Relaxed structures from a DFT study of Sn(NMe2)4 adsorbed on bare AlN(10-10)

They can include metastable forms and reference structures, such as a clean host or a free molecule. Learned potentials proposed many of the starting structures, and made any amorphous part.

A slab (Al88C8H24N92Sn), relaxed in r2SCAN+rVV10 with the first 88 atoms held:
213
Lattice="13.624 0 0 -4.8548 12.4616 0 0 0 33" pbc="T T F"
N 3.315 0.979 5
N 9.066 2.111 5
N 1.194 3.244 5
N 6.945 4.377 5
N -0.928 5.51 5
N 4.824 6.643 5
N 10.575 7.776 5
N 2.703 8.909 5
N 8.454 10.042 5
N 0.581 11.175 5
N 6.333 12.307 5
Al 12.464 1.041 5.201
Al 4.592 2.174 5.201
Al 10.343 3.307 5.201
Al 2.47 4.44 5.201
Al 8.222 5.573 5.201
Al 0.349 6.705 5.201
Al 6.101 7.838 5.201
Al -1.772 8.971 5.201
Al 3.979 10.104 5.201
Al -3.893 11.237 5.201
Al 1.858 12.37 5.201
N 0.442 0.414 5.84
Al 9.7 0.579 5.763
N 6.193 1.547 5.84
Al 1.828 1.712 5.763
N 11.944 2.68 5.84
Al 7.579 2.845 5.763
N 4.072 3.813 5.84
Al -0.294 3.978 5.763
N 9.823 4.946 5.84
Al 5.458 5.111 5.763
N 1.95 6.079 5.84
Al -2.415 6.244 5.763
N 7.702 7.212 5.84
Al 3.337 7.377 5.763
N -0.171 8.345 5.84
Al 9.088 8.509 5.763
N 5.581 9.477 5.84
Al 1.215 9.642 5.763
N -2.292 10.61 5.84
Al 6.967 10.775 5.763
N 3.459 11.743 5.84
Al -0.906 11.908 5.763
N 10.11 0.962 7.64
N 2.237 2.095 7.64
N 7.988 3.228 7.64
N 0.116 4.361 7.64
N 5.867 5.494 7.64
N -2.006 6.627 7.64
N 3.746 7.759 7.64
N 9.497 8.892 7.64
N 1.625 10.025 7.64
N 7.376 11.158 7.64
N -0.497 12.291 7.64
Al 5.735 1.119 7.68
Al 11.487 2.252 7.68
Al 3.614 3.384 7.68
Al 9.365 4.517 7.68
Al 1.493 5.65 7.68
Al 7.244 6.783 7.68
Al -0.628 7.916 7.68
Al 5.123 9.049 7.68
Al -2.75 10.182 7.68
Al 3.002 11.315 7.68
Al 8.753 12.447 7.68
N 7.236 0.398 8.535
Al 2.873 0.565 8.512
N 12.988 1.531 8.535
Al 8.625 1.698 8.512
N 5.115 2.664 8.535
Al 0.752 2.831 8.512
N 10.866 3.797 8.535
Al 6.503 3.964 8.512
N 2.994 4.929 8.535
Al -1.369 5.096 8.512
N 8.745 6.062 8.535
Al 4.382 6.229 8.512
N 0.872 7.195 8.535
Al 10.133 7.362 8.512
N 6.624 8.328 8.535
Al 2.261 8.495 8.512
N -1.249 9.461 8.535
Al 8.012 9.628 8.512
N 4.503 10.594 8.535
Al 0.14 10.761 8.512
N -3.37 11.727 8.535
Al 5.891 11.894 8.512
N 3.297 0.965 10.32
Al 12.556 1.136 10.349
N 9.045 2.105 10.325
Al 4.688 2.264 10.345
N 1.174 3.233 10.322
Al 10.432 3.401 10.347
N 6.929 4.363 10.318
Al 2.57 4.529 10.347
N -0.954 5.5 10.328
Al 8.311 5.654 10.334
N 4.819 6.617 10.333
Al 0.443 6.793 10.345
N 10.563 7.766 10.313
Al 6.201 7.922 10.346
N 2.693 8.89 10.324
Al -1.676 9.062 10.341
N 8.439 10.022 10.325
Al 4.08 10.192 10.346
N 0.57 11.155 10.321
Al -3.801 11.328 10.344
N 6.315 12.296 10.326
Al 1.957 12.459 10.344
N 0.417 0.399 11.218
Al 9.667 0.56 11.178
N 6.17 1.522 11.204
Al 1.798 1.687 11.174
N 11.916 2.668 11.227
Al 7.532 2.825 11.197
N 4.049 3.792 11.214
Al -0.326 3.955 11.172
N 9.796 4.945 11.231
Al 5.441 5.062 11.211
N 1.931 6.061 11.218
Al 11.174 6.242 11.196
N 7.699 7.18 11.225
Al 3.316 7.343 11.176
N -0.192 8.324 11.216
Al 9.079 8.48 11.191
N 5.567 9.454 11.219
Al 1.19 9.61 11.172
N -2.311 10.594 11.207
Al 6.941 10.75 11.176
N 3.445 11.721 11.216
Al -0.933 11.882 11.168
N 10.122 0.988 13.029
N 2.249 2.115 13.008
N 7.994 3.246 13.003
N 0.128 4.382 13.013
N 5.897 5.492 13.046
N -2.012 6.655 13.022
Al 7.244 6.811 13.048
N 3.773 7.771 13.024
N 9.523 8.902 12.999
N 1.646 10.032 13.012
N 7.397 11.187 13.019
N -0.479 12.3 13
Al 0.014 0.023 13.098
Al 5.756 1.152 13.076
Al 11.507 2.285 13.106
Al 3.66 3.398 13.09
Al 9.383 4.512 13.052
Al 1.521 5.672 13.093
Al -0.605 7.938 13.086
Al 5.161 9.071 13.093
Al -2.723 10.214 13.071
Al 3.029 11.334 13.089
Al 2.788 0.483 13.648
Al 8.504 1.611 13.648
Al -1.468 5.026 13.631
Al 4.286 6.119 13.646
Al 7.942 9.55 13.638
Al 0.044 10.668 13.639
Al 0.657 2.746 13.651
Al 2.166 8.395 13.65
Al 5.791 11.807 13.654
N 7.239 0.397 13.843
N 5.122 2.658 13.846
N 6.671 8.345 13.838
N 12.998 1.556 13.869
N 10.869 3.834 13.875
Al 6.444 3.88 13.899
N 3.003 4.931 13.858
N 8.752 6.07 13.934
N 0.882 7.205 13.86
Al 10.129 7.383 13.888
N -1.238 9.475 13.853
N 4.522 10.602 13.861
N -3.348 11.747 13.854
H 8.825 2.984 15.669
N 7.054 4.177 15.733
H 5.578 7.006 15.793
N 10.185 7.607 15.785
H -3.233 9.732 15.8
H 7.276 2.064 15.88
Sn 8.493 5.959 16.033
H 8.713 9.116 15.996
C 7.827 2.98 16.137
H -1.778 6.319 16.068
H -1.405 8.045 16.182
C 9.772 8.944 16.241
H 11.07 4.196 16.296
H 5.128 4.932 16.251
C -2.154 7.284 16.422
H 5.378 3.236 16.616
C 5.864 4.215 16.616
H 5.73 8.535 16.61
C 5.854 7.452 16.752
N 7.205 7.102 17.107
H 8.009 2.966 17.214
C 10.727 4.195 17.331
H 9.842 9.022 17.329
N 9.565 5.034 17.51
H 5.137 7.115 17.517
H -2.27 7.195 17.507
H 10.505 3.143 17.58
H 6.137 4.495 17.637
H 11.554 4.511 17.986
H 7.565 8.875 18.21
C 7.631 7.78 18.309
H 8.662 7.527 18.561
C 8.946 4.812 18.798
H 7.99 5.327 18.878
H 8.768 3.74 18.993
H 7.003 7.497 19.169
H 9.592 5.175 19.614

A slab (Al88C8H24N92Sn), relaxed in r2SCAN+rVV10 with the first 88 atoms held:
213
Lattice="13.624 0 0 -4.8548 12.4616 0 0 0 33" pbc="T T F"
N 3.315 0.979 5
N 9.066 2.111 5
N 1.194 3.244 5
N 6.945 4.377 5
N -0.928 5.51 5
N 4.824 6.643 5
N 10.575 7.776 5
N 2.703 8.909 5
N 8.454 10.042 5
N 0.581 11.175 5
N 6.333 12.307 5
Al 12.464 1.041 5.201
Al 4.592 2.174 5.201
Al 10.343 3.307 5.201
Al 2.47 4.44 5.201
Al 8.222 5.573 5.201
Al 0.349 6.705 5.201
Al 6.101 7.838 5.201
Al -1.772 8.971 5.201
Al 3.979 10.104 5.201
Al -3.893 11.237 5.201
Al 1.858 12.37 5.201
N 0.442 0.414 5.84
Al 9.7 0.579 5.763
N 6.193 1.547 5.84
Al 1.828 1.712 5.763
N 11.944 2.68 5.84
Al 7.579 2.845 5.763
N 4.072 3.813 5.84
Al -0.294 3.978 5.763
N 9.823 4.946 5.84
Al 5.458 5.111 5.763
N 1.95 6.079 5.84
Al -2.415 6.244 5.763
N 7.702 7.212 5.84
Al 3.337 7.377 5.763
N -0.171 8.345 5.84
Al 9.088 8.509 5.763
N 5.581 9.477 5.84
Al 1.215 9.642 5.763
N -2.292 10.61 5.84
Al 6.967 10.775 5.763
N 3.459 11.743 5.84
Al -0.906 11.908 5.763
N 10.11 0.962 7.64
N 2.237 2.095 7.64
N 7.988 3.228 7.64
N 0.116 4.361 7.64
N 5.867 5.494 7.64
N -2.006 6.627 7.64
N 3.746 7.759 7.64
N 9.497 8.892 7.64
N 1.625 10.025 7.64
N 7.376 11.158 7.64
N -0.497 12.291 7.64
Al 5.735 1.119 7.68
Al 11.487 2.252 7.68
Al 3.614 3.384 7.68
Al 9.365 4.517 7.68
Al 1.493 5.65 7.68
Al 7.244 6.783 7.68
Al -0.628 7.916 7.68
Al 5.123 9.049 7.68
Al -2.75 10.182 7.68
Al 3.002 11.315 7.68
Al 8.753 12.447 7.68
N 7.236 0.398 8.535
Al 2.873 0.565 8.512
N 12.988 1.531 8.535
Al 8.625 1.698 8.512
N 5.115 2.664 8.535
Al 0.752 2.831 8.512
N 10.866 3.797 8.535
Al 6.503 3.964 8.512
N 2.994 4.929 8.535
Al -1.369 5.096 8.512
N 8.745 6.062 8.535
Al 4.382 6.229 8.512
N 0.872 7.195 8.535
Al 10.133 7.362 8.512
N 6.624 8.328 8.535
Al 2.261 8.495 8.512
N -1.249 9.461 8.535
Al 8.012 9.628 8.512
N 4.503 10.594 8.535
Al 0.14 10.761 8.512
N -3.37 11.727 8.535
Al 5.891 11.894 8.512
N 3.297 0.966 10.325
Al 12.563 1.133 10.348
N 9.049 2.095 10.321
Al 4.685 2.267 10.346
N 1.168 3.239 10.333
Al 10.44 3.395 10.346
N 6.924 4.364 10.321
Al 2.558 4.534 10.346
N -0.943 5.495 10.318
Al 8.318 5.661 10.343
N 4.798 6.632 10.324
Al 0.435 6.79 10.334
N 10.569 7.754 10.325
Al 6.194 7.926 10.342
N 2.691 8.899 10.313
Al -1.671 9.055 10.348
N 8.447 10.025 10.325
Al 4.076 10.196 10.341
N 0.568 11.152 10.329
Al -3.791 11.325 10.349
N 6.321 12.291 10.322
Al 1.952 12.459 10.345
N 0.426 0.394 11.221
Al 9.674 0.552 11.174
N 6.168 1.528 11.218
Al 1.796 1.692 11.178
N 11.923 2.657 11.214
Al 7.548 2.818 11.173
N 4.044 3.798 11.218
Al -0.343 3.963 11.21
N 9.797 4.923 11.205
Al 5.423 5.087 11.171
N 1.917 6.077 11.225
Al 11.187 6.197 11.198
N 7.682 7.195 11.211
Al 3.302 7.37 11.19
N -0.173 8.318 11.232
Al 9.068 8.476 11.176
N 5.564 9.461 11.208
Al 1.211 9.611 11.196
N -2.303 10.585 11.227
Al 6.944 10.747 11.172
N 3.439 11.724 11.215
Al -0.931 11.883 11.175
N 10.13 0.972 13.008
N 2.254 2.121 13.024
N 7.998 3.243 13.005
N 0.117 4.39 13.044
N 5.881 5.514 13.009
Al 1.517 5.65 13.049
N -1.985 6.63 13.006
N 3.747 7.787 13
N 9.525 8.901 13.027
N 1.651 10.025 13.021
N 7.4 11.168 13.015
N -0.476 12.313 13.018
Al 0.013 0.009 13.098
Al 5.767 1.153 13.099
Al 11.506 2.293 13.091
Al 3.639 3.422 13.095
Al 9.403 4.532 13.077
Al 7.272 6.804 13.082
Al -0.634 7.937 13.053
Al 5.149 9.071 13.069
Al -2.717 10.201 13.104
Al 3.028 11.343 13.086
Al 0.638 2.742 13.644
Al 6.408 3.879 13.648
Al 4.291 6.167 13.638
Al 10.04 7.246 13.648
Al 7.916 9.527 13.648
Al 0.061 10.674 13.631
Al 5.795 11.799 13.642
Al 2.776 0.48 13.655
Al 8.538 1.615 13.651
N 10.864 3.801 13.846
N 3.007 4.974 13.842
N 8.748 6.062 13.844
N 6.633 8.338 13.85
N 7.257 0.416 13.861
N 12.994 1.539 13.858
N 5.125 2.687 13.866
Al -1.453 5.04 13.898
N 0.879 7.205 13.935
Al 2.275 8.497 13.888
N -1.211 9.466 13.872
N 4.518 10.601 13.852
N -3.348 11.738 13.865
N -1.103 5.612 15.735
H -2.223 7.428 15.704
H 1.724 4.006 15.831
N 2.49 8.556 15.785
H 4.622 8.646 15.805
H 10.42 5.918 15.892
Sn 0.745 6.963 16.036
H 3.916 7.005 16.01
H 1.288 10.281 16.06
H -0.405 3.659 16.227
C -2.267 6.425 16.157
C 3.801 8.073 16.249
H 3.032 10.568 16.167
H -0.88 9.637 16.268
C 2.234 9.86 16.413
H 11.527 3.95 16.588
C -1.104 4.408 16.599
H 3.215 4.104 16.722
C 2.131 4.272 16.808
N 1.826 5.642 17.135
H -2.267 6.591 17.236
H 3.88 8.146 17.337
C -0.909 9.298 17.304
N -0.137 8.093 17.496
H -1.974 9.135 17.543
H 2.142 9.758 17.499
H 1.734 3.578 17.566
H -0.82 4.658 17.625
H -0.557 10.11 17.96
H 3.58 5.939 18.282
C 2.487 6.06 18.35
H 2.278 7.107 18.575
C -0.403 7.497 18.787
H 0.04 6.505 18.871
H -1.485 7.398 18.979
H 2.151 5.463 19.213
H 0.004 8.116 19.602

A slab (Al88C8H24N92Sn), relaxed in r2SCAN+rVV10 with the first 88 atoms held:
213
Lattice="13.624 0 0 -4.8548 12.4616 0 0 0 33" pbc="T T F"
N 3.315 0.979 5
N 9.066 2.111 5
N 1.194 3.244 5
N 6.945 4.377 5
N -0.928 5.51 5
N 4.824 6.643 5
N 10.575 7.776 5
N 2.703 8.909 5
N 8.454 10.042 5
N 0.581 11.175 5
N 6.333 12.307 5
Al 12.464 1.041 5.201
Al 4.592 2.174 5.201
Al 10.343 3.307 5.201
Al 2.47 4.44 5.201
Al 8.222 5.573 5.201
Al 0.349 6.705 5.201
Al 6.101 7.838 5.201
Al -1.772 8.971 5.201
Al 3.979 10.104 5.201
Al -3.893 11.237 5.201
Al 1.858 12.37 5.201
N 0.442 0.414 5.84
Al 9.7 0.579 5.763
N 6.193 1.547 5.84
Al 1.828 1.712 5.763
N 11.944 2.68 5.84
Al 7.579 2.845 5.763
N 4.072 3.813 5.84
Al -0.294 3.978 5.763
N 9.823 4.946 5.84
Al 5.458 5.111 5.763
N 1.95 6.079 5.84
Al -2.415 6.244 5.763
N 7.702 7.212 5.84
Al 3.337 7.377 5.763
N -0.171 8.345 5.84
Al 9.088 8.509 5.763
N 5.581 9.477 5.84
Al 1.215 9.642 5.763
N -2.292 10.61 5.84
Al 6.967 10.775 5.763
N 3.459 11.743 5.84
Al -0.906 11.908 5.763
N 10.11 0.962 7.64
N 2.237 2.095 7.64
N 7.988 3.228 7.64
N 0.116 4.361 7.64
N 5.867 5.494 7.64
N -2.006 6.627 7.64
N 3.746 7.759 7.64
N 9.497 8.892 7.64
N 1.625 10.025 7.64
N 7.376 11.158 7.64
N -0.497 12.291 7.64
Al 5.735 1.119 7.68
Al 11.487 2.252 7.68
Al 3.614 3.384 7.68
Al 9.365 4.517 7.68
Al 1.493 5.65 7.68
Al 7.244 6.783 7.68
Al -0.628 7.916 7.68
Al 5.123 9.049 7.68
Al -2.75 10.182 7.68
Al 3.002 11.315 7.68
Al 8.753 12.447 7.68
N 7.236 0.398 8.535
Al 2.873 0.565 8.512
N 12.988 1.531 8.535
Al 8.625 1.698 8.512
N 5.115 2.664 8.535
Al 0.752 2.831 8.512
N 10.866 3.797 8.535
Al 6.503 3.964 8.512
N 2.994 4.929 8.535
Al -1.369 5.096 8.512
N 8.745 6.062 8.535
Al 4.382 6.229 8.512
N 0.872 7.195 8.535
Al 10.133 7.362 8.512
N 6.624 8.328 8.535
Al 2.261 8.495 8.512
N -1.249 9.461 8.535
Al 8.012 9.628 8.512
N 4.503 10.594 8.535
Al 0.14 10.761 8.512
N -3.37 11.727 8.535
Al 5.891 11.894 8.512
Al 6.803 0 10.343
N 3.294 0.949 10.328
Al 12.568 1.132 10.35
N 9.047 2.094 10.321
Al 4.674 2.258 10.346
N 1.17 3.232 10.338
Al 10.439 3.388 10.345
N 6.92 4.366 10.322
N -0.936 5.499 10.316
Al 8.312 5.659 10.344
N 4.795 6.633 10.331
Al 0.45 6.79 10.318
N 10.564 7.754 10.316
Al 6.193 7.925 10.345
N 2.68 8.905 10.331
Al -1.685 9.063 10.314
N 8.45 10.027 10.325
Al 4.075 10.191 10.342
N 0.568 11.165 10.322
N 6.322 12.291 10.321
Al 2.556 4.53 10.351
Al -3.777 11.322 10.365
N -0.17 8.354 11.144
N 0.429 0.389 11.222
Al 9.674 0.55 11.172
N 6.163 1.532 11.211
Al 1.805 1.68 11.196
N 11.924 2.659 11.215
Al 7.543 2.817 11.17
N 4.037 3.793 11.229
Al -0.339 3.961 11.211
N 9.793 4.917 11.204
Al 5.416 5.081 11.173
N 1.919 6.076 11.233
Al 11.173 6.186 11.165
N 7.684 7.195 11.219
Al 3.298 7.376 11.201
Al 9.067 8.481 11.169
N 5.563 9.456 11.216
Al 1.209 9.661 11.234
Al 6.942 10.746 11.173
N 3.44 11.721 11.206
Al -0.917 11.872 11.219
N -2.286 10.554 11.263
Al -0.63 7.937 12.861
N 10.138 0.987 13.005
N 2.248 2.096 13.047
N 8.005 3.252 13.001
N 0.111 4.391 13.043
N 5.874 5.51 13.014
N -1.996 6.655 12.957
N 3.747 7.78 13.035
N 9.54 8.903 13.024
N 7.398 11.17 13.01
N -0.504 12.281 13.017
Al 5.737 1.133 13.08
Al 11.518 2.306 13.098
Al 3.623 3.402 13.111
Al 9.412 4.527 13.086
Al 1.5 5.654 13.066
Al 7.264 6.803 13.091
Al 5.153 9.073 13.091
N 1.623 10.054 13.074
Al -2.684 10.18 13.134
Al 3.026 11.336 13.072
Al -4.833 12.46 13.092
Al 8.535 1.615 13.624
Al 6.405 3.867 13.64
Al 4.275 6.14 13.64
Al 10.021 7.238 13.592
Al 7.93 9.539 13.65
Al 5.8 11.81 13.638
Al 2.785 0.461 13.747
Al 0.639 2.742 13.653
N 7.259 0.422 13.807
N 0.825 7.251 13.804
N 4.523 10.613 13.848
N 12.999 1.532 13.86
N 5.125 2.678 13.861
N 10.894 3.831 13.858
N 2.983 4.955 13.876
Al -1.44 5.091 13.884
N 8.747 6.057 13.851
N 6.648 8.344 13.86
Al 2.243 8.492 13.867
N -3.36 11.696 13.857
N -1.119 9.356 14.009
Al 0.165 10.826 14.006
Sn -0.152 8.016 15.551
H 3.387 0.391 15.698
N -1.045 5.862 15.668
H 0.922 5.053 15.791
N 2.151 8.504 15.813
H -1.952 11.123 15.797
N 0.143 11.433 15.8
H 2.433 6.391 15.9
H 10.514 6.283 16.02
H 2.447 10.578 15.97
C -1.184 11.814 16.138
H 2.047 12.33 16.126
H 5.559 0.969 16.241
H 3.854 7.358 16.329
C -0.014 5.055 16.355
C 2.757 7.298 16.409
H 3.834 9.606 16.411
H -0.36 4.016 16.456
C 11.351 5.752 16.485
C 2.744 9.672 16.478
C 1.02 12.399 16.464
H 11.045 4.704 16.55
H -2.813 8.51 16.659
H -1.317 12.015 17.212
H 0.178 5.435 17.366
H -2.104 6.157 17.485
H 2.527 7.218 17.478
N -0.855 8.34 17.452
C -2.23 8.812 17.532
H 2.453 9.741 17.528
H -2.301 9.903 17.607
H 0.975 12.264 17.555
H 0.116 10.09 18.212
H -2.718 8.381 18.416
C -0.011 9.017 18.418
H 0.973 8.552 18.459
H -0.464 8.911 19.412

A slab (Al88C8H24N92Sn), relaxed in r2SCAN+rVV10 with the first 88 atoms held:
213
Lattice="13.624 0 0 -4.8548 12.4616 0 0 0 33" pbc="T T F"
N 3.315 0.979 5
N 9.066 2.111 5
N 1.194 3.244 5
N 6.945 4.377 5
N -0.928 5.51 5
N 4.824 6.643 5
N 10.575 7.776 5
N 2.703 8.909 5
N 8.454 10.042 5
N 0.581 11.175 5
N 6.333 12.307 5
Al 12.464 1.041 5.201
Al 4.592 2.174 5.201
Al 10.343 3.307 5.201
Al 2.47 4.44 5.201
Al 8.222 5.573 5.201
Al 0.349 6.705 5.201
Al 6.101 7.838 5.201
Al -1.772 8.971 5.201
Al 3.979 10.104 5.201
Al -3.893 11.237 5.201
Al 1.858 12.37 5.201
N 0.442 0.414 5.84
Al 9.7 0.579 5.763
N 6.193 1.547 5.84
Al 1.828 1.712 5.763
N 11.944 2.68 5.84
Al 7.579 2.845 5.763
N 4.072 3.813 5.84
Al -0.294 3.978 5.763
N 9.823 4.946 5.84
Al 5.458 5.111 5.763
N 1.95 6.079 5.84
Al -2.415 6.244 5.763
N 7.702 7.212 5.84
Al 3.337 7.377 5.763
N -0.171 8.345 5.84
Al 9.088 8.509 5.763
N 5.581 9.477 5.84
Al 1.215 9.642 5.763
N -2.292 10.61 5.84
Al 6.967 10.775 5.763
N 3.459 11.743 5.84
Al -0.906 11.908 5.763
N 10.11 0.962 7.64
N 2.237 2.095 7.64
N 7.988 3.228 7.64
N 0.116 4.361 7.64
N 5.867 5.494 7.64
N -2.006 6.627 7.64
N 3.746 7.759 7.64
N 9.497 8.892 7.64
N 1.625 10.025 7.64
N 7.376 11.158 7.64
N -0.497 12.291 7.64
Al 5.735 1.119 7.68
Al 11.487 2.252 7.68
Al 3.614 3.384 7.68
Al 9.365 4.517 7.68
Al 1.493 5.65 7.68
Al 7.244 6.783 7.68
Al -0.628 7.916 7.68
Al 5.123 9.049 7.68
Al -2.75 10.182 7.68
Al 3.002 11.315 7.68
Al 8.753 12.447 7.68
N 7.236 0.398 8.535
Al 2.873 0.565 8.512
N 12.988 1.531 8.535
Al 8.625 1.698 8.512
N 5.115 2.664 8.535
Al 0.752 2.831 8.512
N 10.866 3.797 8.535
Al 6.503 3.964 8.512
N 2.994 4.929 8.535
Al -1.369 5.096 8.512
N 8.745 6.062 8.535
Al 4.382 6.229 8.512
N 0.872 7.195 8.535
Al 10.133 7.362 8.512
N 6.624 8.328 8.535
Al 2.261 8.495 8.512
N -1.249 9.461 8.535
Al 8.012 9.628 8.512
N 4.503 10.594 8.535
Al 0.14 10.761 8.512
N -3.37 11.727 8.535
Al 5.891 11.894 8.512
N 3.292 0.972 10.327
Al 12.562 1.133 10.348
N 9.053 2.093 10.317
Al 4.686 2.258 10.333
N 1.165 3.243 10.334
Al 10.448 3.393 10.347
N 6.925 4.365 10.321
Al 2.542 4.53 10.336
N -0.933 5.489 10.321
Al 8.325 5.662 10.339
N 4.796 6.639 10.321
Al 0.438 6.786 10.344
N 10.565 7.755 10.32
Al 6.194 7.934 10.338
N 2.688 8.896 10.317
Al -1.671 9.052 10.348
N 8.442 10.018 10.327
Al 4.074 10.199 10.343
N 0.569 11.152 10.329
Al -3.798 11.324 10.348
N 6.321 12.288 10.32
Al 1.953 12.456 10.346
N 0.419 0.389 11.22
Al 9.68 0.552 11.177
N 6.167 1.533 11.213
Al 1.772 1.692 11.186
N 11.928 2.655 11.215
Al 7.555 2.814 11.163
N 4.05 3.821 11.203
Al -0.34 3.959 11.247
N 9.8 4.923 11.193
Al 5.435 5.105 11.155
Al 11.191 6.201 11.195
N 7.673 7.191 11.206
Al 3.302 7.374 11.193
N -0.171 8.316 11.226
Al 9.069 8.471 11.183
N 5.558 9.459 11.213
Al 1.207 9.61 11.208
N -2.309 10.588 11.219
Al 6.945 10.749 11.178
N 3.438 11.727 11.217
Al -0.933 11.881 11.171
N 1.938 6.056 11.272
N 10.153 0.974 13.003
N 2.263 2.124 13.002
N 8.005 3.241 12.984
Al 3.676 3.342 12.98
N 5.855 5.511 13.013
N -2.003 6.637 12.983
N 3.725 7.761 13.004
N 9.511 8.891 13.037
N 1.653 10.035 13.031
N 7.408 11.171 13.02
N -0.463 12.32 13.014
Al 0.011 0.037 13.109
Al 5.787 1.147 13.094
Al 11.545 2.294 13.098
N 0.098 4.403 13.073
Al 9.407 4.531 13.058
Al 1.425 5.701 13.075
Al 7.273 6.808 13.069
Al -0.634 7.935 13.064
Al 5.135 9.071 13.072
Al -2.731 10.2 13.093
Al 3.031 11.347 13.096
Al 2.775 0.474 13.62
Al 8.571 1.628 13.65
Al 6.436 3.883 13.628
Al 7.904 9.524 13.649
Al 0.055 10.672 13.635
Al 5.804 11.803 13.643
Al 4.323 6.206 13.677
Al 10.04 7.238 13.682
N 5.139 2.701 13.848
Al 0.704 2.803 13.835
N 10.85 3.787 13.834
N 8.73 6.049 13.825
N 6.618 8.328 13.847
N -1.226 9.477 13.84
N 4.527 10.607 13.844
N 7.28 0.437 13.861
N -0.591 1.568 13.879
Al -1.502 5.067 13.925
Al 2.248 8.498 13.927
N -3.349 11.741 13.859
N 3.004 4.902 13.973
N 0.863 7.235 13.951
C 2.868 4.267 15.306
H 3.652 3.514 15.442
N 1.561 3.556 15.503
H -2.261 7.679 15.466
N -1.38 5.757 15.724
N 2.659 8.594 15.749
H 0.933 4.3 15.846
H 4.032 6.979 15.788
H 10.191 6.334 15.898
C -2.418 6.746 16.041
H 4.789 8.583 15.958
H 2.936 5.003 16.116
H -1.212 9.557 16.129
H 1.501 10.314 16.114
Sn 0.79 6.863 16.201
C 3.895 8 16.216
H 2.417 1.819 16.34
H 3.245 10.56 16.29
H -0.938 3.802 16.438
C 2.429 9.847 16.459
C 1.685 2.581 16.612
C -1.528 4.679 16.714
H 0.723 2.096 16.77
H 11.057 4.333 16.762
H -2.34 7.079 17.081
C -0.952 9.447 17.182
H 3.876 7.825 17.301
N -0.162 8.268 17.41
H 2.014 3.075 17.529
H 2.307 9.676 17.536
H -0.426 10.366 17.506
H -1.217 5.011 17.715
H -1.894 9.42 17.762
C 0.168 8.127 18.809
H 0.789 7.242 18.985
H 0.721 9 19.201
H -0.737 8.023 19.433

The free adsorbate (C8H24N4Sn), relaxed in r2SCAN+rVV10:
37
C8H24N4Sn
Sn 0.034 -0.065 -0.025
C -1.175 0.087 2.734
N -0.559 0.874 1.685
C -1.131 2.201 1.582
H -2.267 -0.014 2.619
H -0.997 0.558 3.711
H -0.742 -0.914 2.763
H -0.636 2.773 0.796
H -0.989 2.747 2.525
H -2.214 2.198 1.372
C 2.456 1.361 -1.063
N 1.042 1.151 -1.298
C 0.4 2.303 -1.894
H 2.906 0.467 -0.625
H 2.665 2.211 -0.393
H 2.972 1.56 -2.012
H 0.82 2.501 -2.891
H -0.671 2.131 -2.019
H 0.527 3.225 -1.304
C -1.625 -0.593 -2.52
N -1.393 -0.973 -1.143
C -2.59 -1.44 -0.475
H -2.392 0.192 -2.631
H -0.702 -0.235 -2.976
H -1.971 -1.463 -3.096
H -3.389 -0.682 -0.43
H -2.364 -1.753 0.547
H -3.001 -2.312 -1.001
C 2.129 -1.292 1.771
N 1.178 -1.551 0.713
C 1.556 -2.66 -0.137
H 1.82 -0.427 2.36
H 3.148 -1.102 1.395
H 2.194 -2.156 2.448
H 0.803 -2.816 -0.911
H 1.629 -3.584 0.453
H 2.532 -2.51 -0.628
